Relaxed structures: Pnnm PtGe2(101) on P63/mmc Mg(0001)

3 cells of PtGe2(101) on 14 of Mg(0001), with [010] along [11-20]; the film is strained by +4.0% and −4.6% in the plane and +0.4% along its normal. The learned potential PET-MAD placed the film on the substrate, for up to three pairs of terminations. DFT then relaxed up to 6 Å on each side of the interface, with the rest of the substrate held and the rest of the film rigid, and the same atoms of each slab alone.

The interface (60 Ge, 70 Mg and 30 Pt atoms), relaxed in r2SCAN+rVV10:
160
Lattice="-6.2835 0 0 1.5709 -19.0459 0 0 0 38.4" pbc="T T F"
Mg -3.142 -18.139 7.408
Mg 0 -18.139 7.408
Mg -4.713 -15.418 7.408
Mg -1.571 -15.418 7.408
Mg -3.142 -12.697 7.408
Mg 0 -12.697 7.408
Mg -4.713 -9.976 7.408
Mg -1.571 -9.976 7.408
Mg -3.142 -7.255 7.408
Mg 0 -7.255 7.408
Mg -4.713 -4.534 7.408
Mg -1.571 -4.534 7.408
Mg -3.142 -1.814 7.408
Mg 0 -1.814 7.408
Mg -4.711 -17.233 10.025
Mg -1.57 -17.233 10.025
Mg -3.14 -14.512 10.025
Mg 0.001 -14.512 10.025
Mg -4.711 -11.791 10.025
Mg -1.57 -11.791 10.025
Mg -3.14 -9.07 10.025
Mg 0.001 -9.07 10.025
Mg -4.711 -6.35 10.025
Mg -1.57 -6.35 10.025
Mg -3.14 -3.629 10.025
Mg 0.001 -3.629 10.025
Mg -4.711 -0.908 10.025
Mg -1.57 -0.908 10.025
Mg -3.142 -18.139 12.622
Mg 0 -18.139 12.622
Mg -4.713 -15.418 12.622
Mg -1.571 -15.418 12.622
Mg -3.142 -12.697 12.622
Mg 0 -12.697 12.622
Mg -4.713 -9.976 12.622
Mg -1.571 -9.976 12.622
Mg -3.142 -7.256 12.622
Mg 0 -7.256 12.622
Mg -4.713 -4.535 12.622
Mg -1.571 -4.535 12.622
Mg -3.142 -1.814 12.622
Mg 0 -1.814 12.622
Mg -1.538 -6.35 15.149
Mg -3.079 -3.659 15.146
Mg -4.696 -0.931 15.144
Mg -4.72 -17.215 15.195
Mg -4.779 -11.828 15.193
Mg -3.19 -9.085 15.174
Mg -0.093 -9.062 15.213
Mg -4.725 -6.363 15.2
Mg 0.043 -3.618 15.198
Mg -1.504 -0.872 15.196
Mg -1.536 -17.244 15.271
Mg -3.175 -14.54 15.278
Mg -0.058 -14.484 15.301
Mg -1.644 -11.779 15.359
Mg -3.088 -1.828 17.537
Mg -3.183 -18.278 17.607
Mg -4.853 -10.017 17.567
Mg -3.009 -7.183 17.627
Mg -1.343 -4.604 17.736
Mg -4.534 -4.509 17.67
Mg -4.936 -15.543 17.835
Mg -1.709 -15.59 17.912
Mg -3.387 -12.799 17.894
Mg 0.123 -7.303 17.93
Mg -0.077 -1.942 17.901
Mg -1.779 -9.849 17.973
Mg 0.148 -18.313 18.095
Mg -0.159 -12.602 18.068
Ge -4.04 -8.561 19.728
Ge -2.827 -5.452 19.832
Ge -4.469 -2.252 19.814
Ge -1.77 -18.141 19.945
Pt -4.119 -17.259 19.874
Ge -3.428 -14.885 19.953
Ge -2.11 -11.767 19.995
Pt -4.508 -10.988 19.991
Pt -1.676 -7.789 19.972
Pt -2.139 -1.383 19.962
Pt -1.105 -14.097 20.075
Pt -5.187 -4.598 20.173
Ge -0.134 -16.373 20.456
Ge -0.517 -9.998 20.519
Ge -1.211 -3.673 20.501
Ge -6.174 -0.546 20.504
Ge -5.139 -13.276 20.574
Ge 0.561 -6.937 20.634
Ge -3.229 -16.247 22.294
Ge -3.719 -9.899 22.267
Ge -2.476 -6.777 22.273
Ge -4.29 -3.537 22.334
Ge -2.992 -0.43 22.3
Ge -1.932 -13.126 22.377
Pt -1.419 -9.083 22.735
Pt -1.976 -2.727 22.737
Pt -3.791 -18.607 22.752
Pt -0.9 -15.451 22.755
Pt -4.305 -12.251 22.776
Pt -4.846 -5.919 22.801
Ge 0.163 -17.767 23.192
Ge -4.906 -14.641 23.228
Ge -0.349 -11.404 23.217
Ge -5.409 -8.318 23.221
Ge -0.917 -5.06 23.197
Ge -5.975 -1.931 23.226
Ge -2.947 -17.742 24.981
Ge -1.721 -14.622 24.97
Ge -3.471 -11.394 24.981
Ge -2.244 -8.273 24.97
Ge -3.994 -5.045 24.981
Ge -2.768 -1.925 24.97
Pt -0.668 -16.952 25.428
Pt -4.071 -13.774 25.427
Pt -1.192 -10.604 25.428
Pt -4.595 -7.426 25.427
Pt -1.716 -4.255 25.428
Pt -5.118 -1.077 25.427
Ge -4.673 -16.156 25.872
Ge -0.139 -12.932 25.887
Ge -5.197 -9.808 25.872
Ge -0.662 -6.583 25.887
Ge -5.72 -3.459 25.872
Ge -1.186 -0.235 25.887
Ge -3.261 -12.797 27.643
Ge -3.785 -6.448 27.643
Ge -4.308 -0.1 27.643
Ge -1.522 -16.039 27.652
Ge -2.046 -9.69 27.652
Ge -2.569 -3.341 27.652
Pt -0.47 -18.305 28.075
Pt -3.841 -15.148 28.066
Pt -0.993 -11.957 28.075
Pt -4.365 -8.8 28.066
Pt -1.517 -5.608 28.075
Pt -4.889 -2.451 28.066
Ge -4.441 -17.536 28.439
Ge 0.088 -14.308 28.396
Ge -4.965 -11.187 28.439
Ge -0.436 -7.959 28.396
Ge -5.488 -4.838 28.439
Ge -0.96 -1.61 28.396
Ge -1.321 -17.64 30.455
Ge -2.978 -14.371 30.478
Ge -1.845 -11.291 30.455
Ge -3.502 -8.023 30.478
Ge -2.368 -4.942 30.455
Ge -4.026 -1.674 30.478
Pt -3.671 -16.714 30.621
Pt -0.674 -13.543 30.589
Pt -4.194 -10.366 30.621
Pt -1.198 -7.195 30.589
Pt -4.718 -4.017 30.621
Pt -1.722 -0.846 30.589
Ge 0.33 -15.766 30.937
Ge -0.194 -9.417 30.937
Ge -0.717 -3.069 30.937
Ge -4.221 -19.015 31.013
Ge -4.744 -12.666 31.013
Ge -5.268 -6.317 31.013

The strained slab of Pnnm PtGe2(101) alone (60 Ge and 30 Pt atoms), relaxed in r2SCAN+rVV10:
90
Lattice="-6.2835 0 0 1.5709 -19.0459 0 0 0 25.6" pbc="T T F"
Ge -1.722 -17.13 7.444
Pt -4.085 -16.247 7.443
Ge -3.533 -13.886 7.396
Ge -2.245 -10.782 7.444
Pt -4.609 -9.899 7.443
Ge -4.057 -7.537 7.396
Ge -2.769 -4.433 7.444
Pt -5.132 -3.55 7.443
Ge -4.581 -1.189 7.396
Pt -1.249 -13.081 7.505
Pt -1.773 -6.732 7.505
Pt -2.297 -0.384 7.505
Ge -0.108 -15.312 7.711
Ge -0.632 -8.964 7.711
Ge -1.155 -2.615 7.711
Ge 1.532 -18.584 7.78
Ge 1.008 -12.235 7.78
Ge 0.484 -5.887 7.78
Ge -3.235 -16.37 9.754
Ge -1.992 -13.274 9.834
Ge -3.759 -10.022 9.754
Ge -2.516 -6.925 9.834
Ge -4.282 -3.673 9.754
Ge -3.04 -0.577 9.834
Pt -0.909 -15.615 10.149
Pt -1.433 -9.267 10.149
Pt -1.956 -2.918 10.149
Pt -3.829 -18.766 10.196
Pt -4.353 -12.417 10.196
Pt -4.876 -6.068 10.196
Ge 0.12 -17.887 10.607
Ge -4.929 -14.774 10.612
Ge -0.404 -11.539 10.607
Ge -5.452 -8.426 10.612
Ge -0.927 -5.19 10.607
Ge -5.976 -2.077 10.612
Ge -1.746 -14.595 12.346
Ge -2.27 -8.246 12.346
Ge -2.793 -1.898 12.346
Ge -2.973 -17.715 12.357
Ge -3.496 -11.367 12.357
Ge -4.02 -5.018 12.357
Pt -0.694 -16.925 12.804
Pt -4.097 -13.747 12.802
Pt -1.218 -10.577 12.804
Pt -4.62 -7.399 12.802
Pt -1.741 -4.228 12.804
Pt -5.144 -1.05 12.802
Ge -4.699 -16.129 13.248
Ge -5.222 -9.781 13.248
Ge -5.746 -3.432 13.248
Ge -0.164 -12.905 13.263
Ge -0.688 -6.556 13.263
Ge -1.211 -0.208 13.263
Ge -1.548 -16.012 15.028
Ge -3.287 -12.77 15.018
Ge -2.071 -9.663 15.028
Ge -3.81 -6.421 15.018
Ge -2.595 -3.314 15.028
Ge -4.334 -0.073 15.018
Pt -0.495 -18.278 15.45
Pt -3.867 -15.121 15.442
Pt -1.019 -11.929 15.45
Pt -4.391 -8.773 15.442
Pt -1.543 -5.581 15.45
Pt -4.914 -2.424 15.442
Ge -4.467 -17.509 15.815
Ge 0.062 -14.281 15.772
Ge -4.99 -11.16 15.815
Ge -0.462 -7.932 15.772
Ge -5.514 -4.811 15.815
Ge -0.985 -1.583 15.772
Ge -1.346 -17.613 17.831
Ge -1.87 -11.264 17.831
Ge -2.394 -4.915 17.831
Ge -3.004 -14.344 17.854
Ge -3.527 -7.995 17.854
Ge -4.051 -1.647 17.854
Pt -3.696 -16.687 17.997
Pt -0.7 -13.516 17.964
Pt -4.22 -10.338 17.997
Pt -1.224 -7.168 17.964
Pt -4.744 -3.99 17.997
Pt -1.747 -0.819 17.964
Ge 0.304 -15.739 18.312
Ge -0.219 -9.39 18.312
Ge -0.743 -3.042 18.312
Ge -4.246 -18.988 18.389
Ge -4.77 -12.639 18.389
Ge -5.293 -6.29 18.389
